Relaxed structures from a DFT study of an O vacancy in amorphous InGaZnO4 of low density (5.24 g/cm³)

They can include metastable forms and reference structures, such as a clean host or a free molecule. Learned potentials proposed many of the starting structures, and made any amorphous part.

A periodic cell (Ga24In24O95Zn24), relaxed in r2SCAN:
167
Lattice="13.1051 0 0 0 13.1051 0 0 0 13.1051" pbc="T T T"
Zn 5.006 1.719 0.16
O 5.011 3.936 0.235
O 5.805 12.735 0.188
O 1.326 5.251 0.327
O 9.233 5.61 0.299
O 11.335 8.29 0.314
O 0.346 10.544 0.262
In 2.375 7.123 0.444
Zn 7.713 9.681 0.496
O 5.659 9.425 0.62
Ga 4.732 11.145 0.617
Zn 12.511 12.156 0.624
O 3.141 1.441 0.846
O 10.848 0.086 0.859
O 2.915 11.451 0.924
O 6.319 6.571 0.986
O 8.083 11.606 1.008
O 8.674 8.1 1.102
O 10.115 3.184 1.309
Ga 7.984 6.129 1.548
O 6.246 1.993 1.695
Zn 11.442 1.83 1.833
Ga 0.521 4.502 1.788
O 12.1 5.622 1.786
In 1.436 1.036 1.92
O 0.125 2.709 1.871
In 12.506 7.706 1.914
Zn 5.41 7.945 1.947
Ga 9.482 12.428 1.894
Ga 5.553 3.755 1.965
O 1.333 8.352 2.019
Zn 1.47 10.489 1.999
O 3.651 6.995 2.173
In 8.3 2.638 2.267
O 7.229 4.462 2.313
In 6.508 12.99 2.299
O 0.342 12.327 2.422
O 5.08 11.466 2.532
O 8.427 0.643 2.657
In 10.553 4.713 2.853
Zn 9.551 8.2 2.885
O 9.091 6.232 3.088
O 10.185 11.437 3.29
O 4.405 3.839 3.38
O 1.349 5.001 3.37
Zn 3.272 5.442 3.421
O 11.38 8.438 3.461
O 11.266 1.194 3.635
O 2.481 0.84 3.735
O 2.455 10.35 3.692
In 3.123 8.392 3.76
O 5.38 8.607 3.819
In 3.6 12.15 3.942
O 9.132 3.458 4.022
In 12.058 12.45 3.98
O 5.35 0.582 4.126
O 8.32 9.072 4.066
Zn 5.867 10.417 4.111
O 7.324 11.691 4.215
O 11.742 4.169 4.498
Zn 8.123 5.109 4.521
Ga 8.913 10.749 4.468
In 4.727 2.402 4.902
Ga 0.391 4.595 4.886
O 3.234 6.696 4.943
Zn 10.518 2.29 4.97
Zn 6.985 8 4.979
Ga 1.661 1.378 5.304
O 6.604 6.087 5.284
In 12.186 8.934 5.335
In 6.992 0.227 5.49
O 4.555 11.153 5.533
O 0.292 0.253 5.577
O 1.47 3.221 5.635
O 11.979 11.135 5.556
Zn 4.736 6.033 5.882
O 8.949 0.741 6.01
O 6.574 2.285 6.056
O 9.171 5.651 6.125
O 3.223 1.228 6.297
O 4.34 3.973 6.296
O 9.232 10.788 6.291
O 13.023 5.551 6.376
In 11.015 4.949 6.597
O 10.445 2.943 6.805
O 7.443 8.315 6.923
Ga 12.91 12.137 6.886
Ga 2.637 3.799 6.991
Zn 9.861 12.483 6.959
In 8.469 2.553 7.126
In 7.551 6.19 7.327
Ga 4.79 11.468 7.308
O 6.344 12.525 7.312
Ga 8.865 9.359 7.445
Zn 5.634 3.376 7.677
O 10.416 8.349 7.747
O 2.49 5.408 7.812
O 5.315 6.503 7.767
O 0.518 10.761 7.853
O 11.463 12.85 7.909
Ga 2.774 0.875 8.072
O 7.391 4.125 8.107
Zn 0.552 5.926 8.168
In 12.346 9.186 8.257
O 0.95 0.266 8.434
O 2.41 2.675 8.483
Zn 5.212 8.298 8.49
O 5.226 10.158 8.483
O 3.568 12.36 8.477
O 5.18 1.712 8.708
O 11.299 5.38 8.661
Ga 6.541 0.444 8.81
O 0.516 7.704 8.784
O 8.214 1.259 8.882
Ga 3.924 5.833 8.919
Ga 12.349 0.92 9.016
O 12.524 2.744 8.962
O 8.516 10.296 9.01
O 8.395 6.427 9.291
Zn 1.485 11.592 9.33
O 4.706 4.301 9.53
Ga 1.079 3.339 9.598
In 10.453 7.032 9.588
O 3.63 7.512 9.634
Zn 11.091 3.814 9.768
Zn 6.701 10.48 9.789
O 0.874 5.083 10.022
Zn 7.635 4.475 10.081
O 11.333 8.949 10.158
Ga 5.085 2.698 10.315
O 6.235 8.486 10.331
O 6.325 12.477 10.311
In 1.781 8.067 10.368
Zn 4.358 12.313 10.493
Ga 8.365 1.87 10.65
O 0.976 10.062 10.551
O 9.422 3.413 10.71
Ga 7.508 7.245 10.704
O 11.702 0.821 10.787
In 9.544 10.052 10.777
O 6.814 2.815 10.941
O 2.382 12.462 10.905
O 1.217 2.395 11.141
O 4.348 1.459 11.414
O 6.827 5.708 11.402
O 9.02 8.049 11.393
O 10.975 6.131 11.482
O 7.679 10.567 11.718
O 8.629 0.457 11.804
In 12.984 5.511 11.835
In 4.779 8.648 11.828
O 4.443 10.798 11.766
Ga 12.698 1.935 11.911
In 12.423 9.371 11.943
O 10.924 11.044 11.923
Zn 10.474 12.897 11.942
O 11.933 3.593 11.986
O 0.559 7.482 11.989
In 2.409 1.039 12.09
In 2.175 10.789 12.195
Ga 7.286 12.303 12.219
O 4.147 6.674 12.344
O 2.752 8.788 12.277
Zn 10.112 4.133 12.543
Ga 5.522 5.568 12.707
Ga 9.955 7.223 12.817
O 0.398 0.688 13.053

A periodic cell (Ga24In24O95Zn24), relaxed in HSE06:
167
Lattice="13.1051 0 0 0 13.1051 0 0 0 13.1051" pbc="T T T"
Zn 4.983 1.751 0.175
O 0.347 10.559 0.225
O 5.823 12.727 0.207
O 5.002 3.964 0.259
O 1.301 5.289 0.331
O 9.245 5.615 0.288
O 11.346 8.284 0.286
In 2.365 7.149 0.445
Zn 7.731 9.678 0.493
O 5.67 9.438 0.641
Ga 4.741 11.153 0.63
Zn 12.53 12.17 0.62
O 3.121 1.415 0.837
O 10.85 0.08 0.853
O 2.924 11.403 0.93
O 6.328 6.566 1.018
O 8.107 11.598 0.986
O 8.691 8.094 1.095
O 10.121 3.188 1.321
Ga 8.004 6.13 1.538
O 6.232 2.009 1.705
Zn 11.449 1.83 1.839
Ga 0.519 4.512 1.789
O 12.098 5.623 1.816
In 1.429 1.041 1.916
O 0.139 2.716 1.879
In 12.485 7.7 1.895
Ga 9.48 12.434 1.886
Ga 5.567 3.776 1.975
Zn 5.407 7.947 1.955
O 1.291 8.353 1.959
Zn 1.475 10.45 1.984
O 3.628 7.045 2.193
In 8.307 2.645 2.262
O 7.252 4.455 2.284
In 6.485 13.027 2.31
O 0.342 12.335 2.417
O 5.077 11.501 2.547
O 8.408 0.652 2.609
In 10.554 4.712 2.856
Zn 9.551 8.202 2.894
O 9.102 6.227 3.08
O 10.176 11.46 3.291
O 4.429 3.869 3.395
O 1.345 4.992 3.378
Zn 3.256 5.466 3.424
O 11.39 8.436 3.446
O 11.264 1.187 3.638
O 2.459 0.802 3.731
O 2.466 10.325 3.693
In 3.186 8.412 3.81
O 5.402 8.63 3.832
In 3.583 12.139 3.943
O 9.13 3.463 4.01
In 12.061 12.454 3.966
O 5.349 0.603 4.141
O 8.324 9.095 4.059
Zn 5.871 10.448 4.115
O 7.331 11.716 4.231
O 11.734 4.159 4.493
Zn 8.151 5.124 4.533
Ga 8.916 10.767 4.474
In 4.757 2.426 4.9
Ga 0.378 4.576 4.886
Zn 10.53 2.319 4.958
O 3.265 6.713 4.953
Zn 7.005 8.006 4.986
Ga 1.654 1.365 5.296
O 6.621 6.089 5.292
In 12.194 8.923 5.318
In 6.971 0.234 5.508
O 12.001 11.122 5.509
O 4.538 11.169 5.535
O 0.288 0.246 5.588
O 1.462 3.206 5.625
Zn 4.755 6.019 5.896
O 8.913 0.737 6.041
O 6.579 2.292 6.057
O 9.185 5.67 6.133
O 3.202 1.242 6.3
O 4.343 3.956 6.3
O 9.248 10.782 6.293
O 13.005 5.527 6.375
In 11.006 4.947 6.618
O 10.419 2.954 6.794
O 7.471 8.305 6.916
Ga 12.875 12.112 6.866
Ga 2.642 3.753 6.979
Zn 9.82 12.486 6.993
In 8.463 2.541 7.142
In 7.562 6.194 7.328
Ga 4.78 11.467 7.313
O 6.329 12.526 7.315
Ga 8.875 9.354 7.444
Zn 5.644 3.371 7.688
O 2.502 5.367 7.791
O 5.32 6.501 7.774
O 10.41 8.341 7.77
O 0.464 10.756 7.86
O 11.451 12.852 7.894
Ga 2.733 0.851 8.06
O 7.404 4.127 8.104
Zn 0.6 5.945 8.134
In 12.341 9.15 8.242
O 0.937 0.249 8.456
O 2.391 2.651 8.475
Zn 5.159 8.29 8.536
O 5.225 10.151 8.473
O 3.554 12.358 8.468
O 5.205 1.713 8.721
O 11.252 5.375 8.667
O 0.562 7.72 8.747
Ga 6.542 0.433 8.819
O 8.21 1.254 8.895
Ga 3.925 5.808 8.897
Ga 12.338 0.903 9.013
O 12.51 2.724 8.965
O 8.522 10.29 9.007
O 8.377 6.432 9.296
Zn 1.463 11.581 9.333
O 4.699 4.288 9.527
Ga 1.064 3.325 9.583
In 10.436 7.025 9.592
O 3.606 7.469 9.623
Zn 11.092 3.814 9.779
Zn 6.705 10.476 9.786
O 0.851 5.067 9.994
Zn 7.638 4.478 10.09
O 11.345 8.928 10.152
Ga 5.093 2.695 10.317
O 6.317 12.465 10.308
In 1.787 8.08 10.354
O 6.212 8.486 10.36
O 0.997 10.062 10.549
Zn 4.359 12.299 10.499
Ga 8.358 1.867 10.66
O 9.422 3.4 10.724
Ga 7.494 7.249 10.704
O 11.707 0.814 10.786
In 9.55 10.033 10.76
O 6.818 2.821 10.946
O 2.395 12.458 10.923
O 1.22 2.393 11.129
O 4.339 1.49 11.432
O 6.819 5.719 11.413
O 9.017 8.042 11.38
O 10.984 6.13 11.473
O 7.695 10.561 11.711
O 8.625 0.448 11.8
In 12.994 5.523 11.806
O 4.449 10.797 11.788
Ga 12.701 1.938 11.891
O 0.563 7.486 11.945
In 4.788 8.667 11.873
In 12.43 9.375 11.925
O 10.923 11.035 11.876
Zn 10.473 12.887 11.936
O 11.949 3.6 11.98
In 2.404 1.045 12.077
In 2.185 10.784 12.197
O 2.754 8.786 12.253
Ga 7.311 12.284 12.254
O 4.162 6.708 12.392
Zn 10.126 4.13 12.546
Ga 5.527 5.585 12.727
Ga 9.963 7.222 12.8
O 0.397 0.712 13.05

A periodic cell (Ga24In24O95Zn24), relaxed in r2SCAN:
167
Lattice="13.1051 0 0 0 13.1051 0 0 0 13.1051" pbc="T T T"
O 0.149 10.516 0.033
Zn 5.006 1.911 0.128
Zn 10.724 4.551 0.146
Ga 9.67 7.655 0.104
O 5.657 12.677 0.062
O 5.166 4.069 0.33
O 1.383 5.395 0.327
O 11.413 8.155 0.299
O 9.342 5.9 0.536
O 5.573 9.446 0.542
Zn 7.505 10.088 0.502
Ga 4.622 11.105 0.549
In 2.502 7.166 0.575
O 3.228 1.32 0.733
Zn 12.416 12.098 0.682
O 2.792 11.347 0.845
O 10.672 12.853 0.815
O 6.589 6.622 1.18
O 8.706 8.745 1.233
O 8.008 11.793 1.312
O 6.358 2.012 1.585
O 10.271 3.28 1.663
Ga 0.616 4.438 1.71
In 1.556 0.775 1.788
O 12.065 5.431 1.756
O 1.2 8.342 1.824
O 0.476 2.613 1.883
Ga 8.11 5.976 1.903
Zn 5.455 8 1.863
Ga 5.646 3.718 2.048
In 12.479 7.495 2.015
Zn 1.412 10.339 1.989
In 6.447 13.027 2.144
Ga 9.486 12.564 2.212
O 3.712 7.093 2.305
Zn 11.804 2.163 2.421
In 8.466 2.611 2.46
O 7.317 4.379 2.538
O 5.052 11.454 2.46
O 0.295 12.075 2.451
Zn 9.833 9.275 2.645
O 8.269 0.676 3.04
In 10.752 4.753 3.342
O 1.308 5.132 3.306
O 10.944 0.804 3.443
O 4.43 3.844 3.385
O 9.167 6.229 3.396
O 11.345 8.414 3.442
O 10.125 11.182 3.362
Zn 3.255 5.446 3.482
O 2.458 0.624 3.618
O 2.525 10.246 3.624
O 5.612 8.585 3.796
In 3.638 12.072 3.946
O 5.359 0.578 4.042
In 3.384 8.44 3.973
Zn 5.916 10.438 4.005
In 12.125 12.303 4.085
O 12.098 3.304 4.193
O 9.223 3.447 4.28
O 7.372 11.579 4.277
O 8.758 8.898 4.462
Zn 8.11 4.966 4.694
Ga 0.411 4.377 4.773
Ga 8.924 10.742 4.76
In 4.635 2.369 4.908
O 11.772 5.877 4.889
Zn 10.518 2.013 5.021
O 3.373 6.688 5.017
Zn 7.061 7.975 4.981
In 10.353 7.504 5.083
Ga 1.709 1.342 5.151
O 1.889 3.175 5.206
In 7.136 0.344 5.257
O 6.702 6.063 5.376
O 4.512 10.881 5.441
O 0.22 0.414 5.501
O 9.053 0.833 5.948
O 6.631 2.365 5.935
O 11.518 11.718 5.923
Zn 4.812 5.922 5.973
O 3.295 1.022 6.096
O 9.375 5.906 6.202
O 4.285 3.978 6.312
O 0.409 4.667 6.643
O 8.894 10.985 6.556
In 11.238 4.857 6.697
O 10.504 2.96 6.799
Ga 2.423 3.987 6.878
Zn 9.977 12.539 6.917
O 7.419 8.352 6.993
O 10.534 8.565 7.033
O 6.255 12.62 7.019
Ga 4.849 11.427 7.131
Ga 12.799 12.591 7.105
In 8.535 2.531 7.188
In 7.666 6.232 7.381
Zn 5.702 3.357 7.474
Ga 8.891 9.402 7.482
O 2.653 5.556 7.821
O 5.443 6.542 7.813
O 0.23 10.924 7.8
Ga 2.797 0.854 7.878
O 7.408 4.188 8.036
In 12.272 9.234 8.047
O 11.284 0.057 8.188
O 1.073 0.255 8.232
Zn 0.63 5.907 8.209
O 2.36 2.679 8.266
O 0.627 7.814 8.291
Zn 5.617 8.384 8.265
O 3.734 12.404 8.304
O 5.278 10.21 8.439
Ga 6.281 0.42 8.587
O 5.083 1.841 8.602
O 11.492 5.669 8.588
O 7.963 1.13 8.694
Ga 4.032 5.924 8.944
O 12.385 2.834 9.139
O 8.578 9.967 9.182
O 8.52 6.555 9.322
Zn 1.198 11.687 9.305
Ga 11.288 1.397 9.387
Ga 1.047 3.097 9.496
O 4.954 4.521 9.707
O 9.845 2.615 9.767
Zn 11.091 4.139 9.838
O 3.666 7.543 9.765
Zn 6.774 10.436 9.792
O 1.04 4.89 9.922
In 10.554 6.981 9.928
Zn 7.078 4.7 9.956
O 11.281 8.945 9.956
In 1.695 8.06 10.078
Zn 4.202 11.834 10.124
O 6.128 12.458 10.117
Ga 5.12 2.769 10.225
O 6.274 8.492 10.284
Ga 8.315 1.828 10.392
O 0.895 10.019 10.41
Ga 7.646 7.404 10.732
O 6.918 2.93 10.786
O 2.351 12.361 10.787
In 9.675 10.382 10.901
O 1.186 2.239 11.104
O 11.518 0.814 11.151
O 11.015 5.442 11.315
O 0.201 7.3 11.321
O 4.381 1.695 11.418
O 6.964 5.879 11.491
O 9.181 8.123 11.487
In 4.604 8.556 11.589
O 4.282 10.645 11.646
O 8.399 0.519 11.684
In 0.101 5.274 11.723
O 7.564 10.729 11.704
In 12.446 9.136 11.813
Ga 6.956 12.468 11.866
In 2.516 0.935 11.954
Ga 12.742 1.835 12.094
In 2.041 10.698 12.11
Zn 10.175 12.778 12.052
O 2.505 8.616 12.154
O 12.292 3.528 12.609
O 4.332 6.773 12.604
Ga 5.751 5.693 12.868
O 0.498 0.487 13.068

A periodic cell (Ga24In24O95Zn24), relaxed in HSE06:
167
Lattice="13.1051 0 0 0 13.1051 0 0 0 13.1051" pbc="T T T"
Zn 4.956 1.964 0.138
Zn 10.731 4.551 0.138
Ga 9.671 7.661 0.093
O 5.649 12.655 0.05
O 1.385 5.413 0.335
O 11.412 8.154 0.277
O 5.144 4.091 0.363
O 9.348 5.907 0.521
Zn 7.491 10.073 0.484
Ga 4.621 11.097 0.544
In 2.494 7.185 0.581
O 5.568 9.45 0.552
O 3.204 1.29 0.722
Zn 12.427 12.096 0.683
O 2.794 11.294 0.834
O 10.656 12.802 0.813
O 6.586 6.604 1.208
O 8.716 8.751 1.215
O 7.957 11.776 1.309
O 6.324 2.009 1.577
O 10.285 3.306 1.668
Ga 0.629 4.468 1.728
In 1.541 0.808 1.794
O 12.083 5.458 1.775
O 1.175 8.358 1.794
O 0.49 2.644 1.9
Ga 8.122 5.956 1.886
Zn 5.451 7.998 1.863
In 12.465 7.522 1.996
Zn 1.433 10.341 2.014
Ga 5.662 3.714 2.063
In 6.429 13.051 2.126
Ga 9.442 12.518 2.17
O 3.692 7.128 2.315
Zn 11.815 2.208 2.444
In 8.505 2.612 2.469
O 7.346 4.351 2.505
O 5.039 11.487 2.462
O 0.296 12.077 2.454
Zn 9.819 9.272 2.65
O 8.282 0.679 2.973
In 10.766 4.787 3.346
O 1.329 5.131 3.327
O 10.108 11.19 3.349
O 4.461 3.856 3.41
O 9.168 6.232 3.375
O 11.337 8.41 3.43
O 10.978 0.848 3.472
Zn 3.269 5.467 3.489
O 2.452 0.612 3.611
O 2.543 10.239 3.651
O 5.624 8.612 3.8
In 3.633 12.076 3.945
O 5.374 0.595 4.048
In 3.418 8.453 3.995
Zn 5.915 10.473 3.989
In 12.126 12.339 4.072
O 12.102 3.354 4.2
O 9.238 3.469 4.269
O 7.385 11.595 4.288
O 8.767 8.906 4.471
Zn 8.142 4.998 4.694
Ga 0.43 4.378 4.786
Ga 8.932 10.753 4.759
In 4.66 2.374 4.919
O 11.75 5.909 4.904
Zn 10.513 2.036 5.029
O 3.404 6.71 5.024
Zn 7.068 7.975 4.979
Ga 1.72 1.334 5.148
In 10.365 7.528 5.089
O 1.879 3.166 5.229
In 7.121 0.336 5.274
O 6.71 6.066 5.381
O 4.518 10.916 5.439
O 0.249 0.391 5.503
O 9.031 0.843 5.944
O 6.629 2.356 5.949
O 11.509 11.745 5.892
Zn 4.822 5.911 5.983
O 3.3 1.03 6.094
O 9.371 5.934 6.197
O 4.29 3.965 6.318
O 0.39 4.674 6.641
O 8.909 10.982 6.552
In 11.228 4.873 6.687
O 10.47 2.993 6.796
Ga 2.439 3.957 6.89
Zn 9.975 12.553 6.903
O 7.431 8.344 6.998
O 10.545 8.578 7.021
O 6.262 12.619 7.033
Ga 4.854 11.433 7.136
Ga 12.788 12.57 7.095
In 8.522 2.527 7.188
In 7.671 6.227 7.379
Zn 5.706 3.353 7.49
Ga 8.899 9.403 7.474
O 2.66 5.52 7.83
O 5.444 6.542 7.816
O 0.179 10.901 7.802
Ga 2.777 0.827 7.864
O 7.417 4.191 8.028
In 12.276 9.193 8.058
O 11.283 0.063 8.179
O 1.071 0.21 8.219
Zn 0.641 5.891 8.201
O 2.344 2.648 8.265
O 0.637 7.796 8.296
Zn 5.649 8.385 8.256
O 3.74 12.406 8.302
O 5.282 10.207 8.429
Ga 6.288 0.42 8.597
O 5.104 1.843 8.621
O 11.454 5.664 8.579
O 7.964 1.143 8.7
Ga 4.038 5.918 8.941
O 12.389 2.811 9.141
O 8.579 9.955 9.173
O 8.496 6.534 9.331
Zn 1.178 11.66 9.302
Ga 11.29 1.383 9.396
Ga 1.044 3.083 9.501
O 4.961 4.514 9.696
O 9.858 2.597 9.797
Zn 11.102 4.127 9.824
O 3.651 7.513 9.782
Zn 6.776 10.429 9.793
O 1.021 4.87 9.926
In 10.529 6.954 9.935
Zn 7.078 4.701 9.961
O 11.284 8.897 9.952
In 1.695 8.046 10.079
Zn 4.198 11.824 10.124
O 6.124 12.457 10.118
Ga 5.129 2.769 10.233
O 6.264 8.484 10.288
Ga 8.317 1.827 10.399
O 0.91 9.993 10.394
Ga 7.631 7.396 10.736
O 6.925 2.932 10.79
O 2.347 12.343 10.8
In 9.674 10.368 10.882
O 1.186 2.212 11.097
O 11.528 0.805 11.156
O 11.033 5.435 11.306
O 0.221 7.293 11.331
O 4.348 1.737 11.429
O 6.941 5.883 11.504
O 9.17 8.104 11.476
In 4.589 8.546 11.577
O 4.278 10.621 11.634
O 8.39 0.51 11.679
In 0.112 5.276 11.727
O 7.569 10.727 11.692
In 12.448 9.12 11.793
In 2.509 0.917 11.948
Ga 6.95 12.457 11.865
Zn 10.171 12.78 12.048
Ga 12.744 1.837 12.091
O 2.505 8.605 12.147
In 2.038 10.675 12.105
O 12.306 3.533 12.597
O 4.339 6.801 12.64
Ga 5.742 5.703 12.888
O 0.485 0.51 13.092
O 0.13 10.527 13.074
